Relaxed surfaces of Pr3OsSi (Fmmm)

Miller indices refer to the conventional cell with roughly a = 6.7 Å, b = 9.4 Å, c = 16.8 Å. A slab's termination, or an adsorbate's site, needn't be the most stable one. Unless it was free, the lattice is the bulk crystal's, which may come from another functional.

A (011) slab (6 Os, 18 Pr and 6 Si atoms, net moment 1.5 μB), relaxed in r2SCAN with the first 12 atoms held:
30
Lattice="6.5612 0 0 0 9.4227 0 0 0 28.3735" pbc="T T F"
Pr 3.281 5.212 11.995
Pr 3.281 8.965 12.164
Pr 0 3.064 12.818
Pr 0 6.817 12.987
Pr 3.281 2.382 13.92
Si 1.183 0 14.598
Si 5.378 0 14.598
Os 1.64 4.711 14.598
Os 4.921 4.711 14.598
Pr 3.281 7.04 15.276
Pr 0 2.606 16.209
Pr 0 6.359 16.379
Pr 0 7.731 7.929
Pr 3.281 5.757 8.465
Pr 3.281 0.129 8.862
Pr 0 4.691 9.8
Os 1.656 7.271 10.171
Os 4.905 7.271 10.171
Si 2.126 2.44 10.693
Si 4.436 2.44 10.693
Pr 0 0.24 11.011
Pr 3.281 0.288 17.301
Pr 3.281 4.315 17.431
Si 2.108 7.034 18.488
Si 4.453 7.034 18.488
Os 1.595 2.264 18.649
Os 4.966 2.264 18.649
Pr 0 9.417 19.36
Pr 0 4.414 19.691
Pr 3.281 2.056 20.768

A (010) slab (6 Os, 18 Pr and 6 Si atoms, net moment 1 μB), relaxed in r2SCAN with the first 10 atoms held:
30
Lattice="6.5612 0 0 -3.2806 8.0146 0 0 0 28.5962" pbc="T T F"
Si 2.097 0 12.735
Si 4.464 0 12.735
Pr 3.281 3.064 12.735
Pr 0 4.951 12.735
Pr 0 1.67 14.565
Pr 3.281 6.345 14.565
Os -1.64 4.007 15.213
Os 1.64 4.007 15.213
Pr 3.281 1.67 15.861
Pr 0 6.345 15.861
Pr 0 2.839 7.763
Pr 3.281 5.176 7.763
Si 1.131 0 8.316
Si 5.43 0 8.316
Pr 3.281 1.716 9.557
Pr 0 6.299 9.557
Os -1.64 4.007 10
Os 1.64 4.007 10
Pr 0 1.685 10.95
Pr 3.281 6.33 10.95
Si 1.176 0 17.394
Si 5.386 0 17.394
Pr 0 2.928 17.768
Pr 3.281 5.086 17.768
Pr 3.281 1.699 19.68
Pr 0 6.316 19.68
Os -1.64 4.007 19.96
Os 1.64 4.007 19.96
Pr 0 2.77 21.793
Pr 3.281 5.245 21.793

A (131) slab (8 Os, 24 Pr and 8 Si atoms, net moment 0.5 μB), relaxed in r2SCAN with the first 20 atoms held:
40
Lattice="8.66 0 0 3.7283 10.3689 0 0 0 25.7165" pbc="T T F"
Os 6.816 6.518 10.682
Si 0.448 0.962 10.884
Pr 5.825 1.019 10.853
Pr 9.6 7.383 10.949
Pr 8.357 4.097 11.261
Pr 4.031 6.272 11.553
Pr 2.788 2.986 11.866
Si 11.94 9.407 11.931
Pr 6.564 9.349 11.962
Os 5.573 3.851 12.133
Os 4.33 1.184 13.584
Si 10.351 5.997 13.786
Pr 7.068 6.054 13.755
Pr 7.115 2.049 13.851
Pr 9.6 9.132 14.163
Pr 1.545 0.938 14.455
Si 9.455 4.073 14.832
Pr 4.031 8.021 14.768
Pr 4.078 4.016 14.864
Os 6.816 8.886 15.035
Pr 9.827 9.268 7.441
Pr 8.141 2.119 8.133
Os 5.494 1.474 8.167
Pr 8.026 6.254 8.153
Pr 2.751 1.248 8.471
Si 2.669 6.55 8.48
Pr 5.019 4.223 9.03
Si 1.854 4.449 9.133
Pr 4.774 8.598 9.102
Os 7.82 9.08 9.361
Os 5.811 6.324 16.356
Si 8.049 0.586 16.584
Pr 8.857 6.806 16.614
Pr 4.884 0.813 16.686
Pr 7.152 3.787 17.246
Si 10.962 8.854 17.236
Os 4.408 3.561 17.549
Pr 1.762 2.916 17.584
Pr 5.605 9.15 17.563
Pr 3.804 6.136 18.275

A (133) slab (8 Os, 24 Pr and 8 Si atoms, net moment 3.3 μB), relaxed in r2SCAN with the first 20 atoms held:
40
Lattice="9.4227 0 0 -2.6059 10.7063 0 0 0 24.9602" pbc="T T F"
Si 6.817 9.619 10.363
Os 2.105 9.198 10.543
Pr -0.223 7.424 10.565
Pr 0.458 3.974 10.843
Pr 4.211 4.041 10.999
Pr 2.606 0.634 11.378
Pr 6.359 0.701 11.534
Os 2.105 6.183 11.834
Pr 4.434 7.957 11.812
Si 6.817 5.762 12.014
Si 6.817 3.587 12.946
Pr -0.223 1.392 13.148
Os 2.105 3.167 13.126
Pr 7.275 8.649 13.426
Pr 1.605 8.716 13.582
Pr 0 5.309 13.961
Pr 3.753 5.376 14.117
Os 2.105 0.151 14.417
Pr 4.434 1.926 14.395
Si 4.211 10.437 14.597
Pr 2.135 2.874 7.841
Pr 7.193 2.819 7.893
Si -0.219 5.194 8.18
Os 4.673 3.899 8.333
Pr 0.523 10.069 8.26
Pr 4.253 9.908 8.531
Pr 2.571 6.429 8.815
Pr 6.412 6.155 8.932
Os 4.713 1.397 9.243
Si -0.075 1.113 9.464
Si 4.286 8.237 15.496
Os -0.502 7.952 15.718
Pr 7.221 3.195 16.028
Pr 1.64 2.921 16.146
Pr 6.775 10.148 16.429
Os -0.462 5.45 16.627
Pr 1.082 9.987 16.7
Si 4.43 4.156 16.78
Pr 2.076 6.475 17.119
Pr 6.44 6.53 17.067

A (010) slab (12 Os, 36 Pr and 12 Si atoms, net moment 1.9 μB), relaxed in r2SCAN:
60
Lattice="8.66 0 0 -3.689 12.1443 0 0 0 30.4258" pbc="T T F"
Pr 5.37 5.177 7.956
Pr -0.154 6.956 8.01
Si 2.247 4.889 8.417
Si 2.974 7.103 8.441
Pr 3.944 2.001 8.61
Pr 1.523 10.023 8.691
Pr 0.097 3.563 9.902
Pr 5.116 8.414 9.944
Os -1.738 5.998 10.14
Os 5.775 3.125 10.352
Os -0.475 8.97 10.358
Pr -1.906 11.523 10.461
Os 0.785 12.07 10.47
Pr 7.2 0.482 10.852
Pr 3.94 5.133 11.016
Pr 1.227 6.871 11.04
Pr 4.049 1.858 12.584
Si 4.435 10.124 12.724
Pr 1.248 10.153 12.683
Si 0.749 1.917 12.824
Pr 7.06 4.121 12.774
Pr -1.9 7.86 12.775
Si 3.549 7.911 12.891
Si 1.602 4.152 12.95
Pr -1.803 11.411 14.095
Pr 7.238 0.443 14.726
Pr 4.059 5.413 14.681
Pr 1.12 6.741 14.771
Os 4.363 0.068 15.173
Os 5.541 2.978 15.166
Os -1.812 6.13 15.26
Os -0.635 9.04 15.253
Pr 2.608 2.367 15.655
Pr -0.331 3.695 15.745
Pr 5.15 8.665 15.7
Pr 1.842 9.842 16.331
Si 0.179 1.198 17.535
Si 2.127 4.956 17.476
Si 2.979 7.191 17.602
Pr 5.629 1.249 17.651
Pr 5.328 4.987 17.651
Pr -1.209 11.1 17.743
Si 4.264 11.128 17.702
Pr -0.321 7.25 17.842
Pr 2.501 2.237 19.386
Pr -0.212 3.975 19.409
Pr 5.188 8.627 19.573
Os -0.746 9.183 19.956
Pr 1.945 9.73 19.964
Os 4.203 0.138 20.067
Os 6.614 5.983 20.074
Os 5.466 3.11 20.285
Pr 7.273 0.694 20.482
Pr 3.631 5.545 20.524
Pr -1.484 11.23 21.735
Pr -0.216 7.107 21.815
Si 0.754 2.005 21.985
Si 1.482 4.219 22.009
Pr 3.882 2.152 22.416
Pr 7.018 3.932 22.47
